Relaxed structures from a DFT study of gaseous InMe2(StBu); name: (tert-butanethiolato)dimethylindium

They can include metastable forms and fragments. An ion may have rearranged or come apart. Learned potentials proposed many of the starting structures.

The neutral form of InMe2(StBu) (6 C, 15 H, 1 In and 1 S atoms, singlet), relaxed in ωB97X-D3(BJ):
23
pbc="F F F"
In -0.909 -1.554 0.692
C -2.23 -2.486 2.094
H -3.092 -2.931 1.573
H -2.6 -1.754 2.827
H -1.712 -3.295 2.633
C 0.107 -2.554 -0.908
H -0.431 -3.472 -1.188
H 1.117 -2.842 -0.574
H 0.214 -1.918 -1.798
C -0.206 1.365 -1.511
C 0.456 1.456 -0.133
C 0.662 2.928 0.247
C 1.803 0.728 -0.132
S -0.66 0.761 1.154
H 0.436 1.835 -2.276
H -0.37 0.317 -1.805
H -1.179 1.877 -1.511
H -0.298 3.465 0.272
H 1.317 3.422 -0.49
H 1.129 3.016 1.24
H 2.491 1.197 -0.857
H 1.688 -0.329 -0.415
H 2.268 0.77 0.865

The cation of InMe2(StBu) (6 C, 15 H, 1 In and 1 S atoms, charge +1, doublet), relaxed in ωB97X-D3(BJ):
23
pbc="F F F"
In -1.807 0.556 0.954
C -2.475 2.272 -0.057
H -3.278 1.987 -0.753
H -1.651 2.714 -0.636
H -2.861 3.016 0.653
C -1.568 -0.71 2.615
H -1.938 -0.225 3.529
H -0.507 -0.966 2.747
H -2.135 -1.638 2.445
C 1.176 0.716 -0.002
C 0.945 -0.537 -0.851
C 1.533 -1.787 -0.17
C 1.512 -0.364 -2.266
S -0.832 -0.905 -1.017
H 0.849 0.567 1.044
H 2.253 0.939 0.051
H 0.683 1.601 -0.433
H 1.375 -2.691 -0.777
H 1.106 -1.952 0.832
H 2.618 -1.635 -0.056
H 2.599 -0.205 -2.196
H 1.332 -1.259 -2.88
H 1.072 0.507 -2.775

The anion of InMe2(StBu) (6 C, 15 H, 1 In and 1 S atoms, charge -1, doublet), relaxed in ωB97X-D3(BJ):
23
pbc="F F F"
In -1.758 -1.205 0.139
C -2.45 -2.31 1.925
H -3.103 -3.154 1.642
H -3.013 -1.652 2.607
H -1.578 -2.71 2.472
C -0.397 -2.457 -1.094
H -0.938 -3.361 -1.424
H 0.473 -2.775 -0.491
H -0.029 -1.934 -1.992
C -0.093 1.64 -1.315
C 0.671 1.367 -0.015
C 1.199 2.694 0.549
C 1.853 0.431 -0.298
S -0.427 0.632 1.254
H 0.565 2.133 -2.057
H -0.471 0.705 -1.756
H -0.961 2.29 -1.125
H 0.367 3.387 0.75
H 1.894 3.175 -0.166
H 1.734 2.525 1.497
H 2.54 0.877 -1.044
H 1.5 -0.535 -0.685
H 2.419 0.237 0.627

The neutral form of InMe(StBu) (5 C, 12 H, 1 In and 1 S atoms, doublet), relaxed in ωB97X-D3(BJ):
19
pbc="F F F"
In -0.637 1.168 1.86
C 0.019 2.71 3.25
H -0.361 3.684 2.906
H 1.119 2.732 3.261
H -0.362 2.516 4.262
C -0.155 -1.898 -0.046
C 0.157 -0.651 -0.879
C -1.124 -0.098 -1.511
C 1.171 -0.998 -1.976
S 0.966 0.632 0.163
H -0.574 -2.692 -0.688
H -0.895 -1.673 0.74
H 0.755 -2.283 0.439
H -0.915 0.818 -2.083
H -1.874 0.142 -0.739
H -1.567 -0.844 -2.193
H 1.418 -0.111 -2.579
H 0.754 -1.768 -2.646
H 2.104 -1.386 -1.54

The cation of InMe(StBu) (5 C, 12 H, 1 In and 1 S atoms, charge +1, singlet), relaxed in ωB97X-D3(BJ):
19
pbc="F F F"
In 0.616 1.483 1.433
C -0.351 2.372 3.053
H -1.007 3.175 2.688
H 0.405 2.788 3.735
H -0.946 1.611 3.579
C 0.033 -1.628 0.182
C 0.334 -0.592 -0.903
C -0.91 0.23 -1.247
C 0.906 -1.264 -2.156
S 1.703 0.538 -0.33
H -0.703 -2.358 -0.189
H -0.409 -1.163 1.086
H 0.94 -2.17 0.486
H -0.682 1.031 -1.964
H -1.366 0.688 -0.346
H -1.683 -0.421 -1.685
H 1.144 -0.523 -2.934
H 0.159 -1.962 -2.563
H 1.817 -1.834 -1.923

The anion of InMe(StBu) (5 C, 12 H, 1 In and 1 S atoms, charge -1, singlet), relaxed in ωB97X-D3(BJ):
19
pbc="F F F"
In -1.92 0.889 1.5
C -1.494 2.974 2.279
H -1.344 3.678 1.439
H -0.564 2.977 2.879
H -2.316 3.358 2.912
C 0.481 -1.809 0.412
C 0.495 -0.653 -0.596
C -0.647 -0.84 -1.602
C 1.835 -0.648 -1.343
S 0.328 0.954 0.272
H 0.615 -2.782 -0.1
H -0.475 -1.83 0.959
H 1.291 -1.686 1.15
H -0.657 -0.013 -2.33
H -1.619 -0.846 -1.083
H -0.537 -1.795 -2.152
H 1.868 0.18 -2.071
H 1.989 -1.6 -1.886
H 2.67 -0.507 -0.638
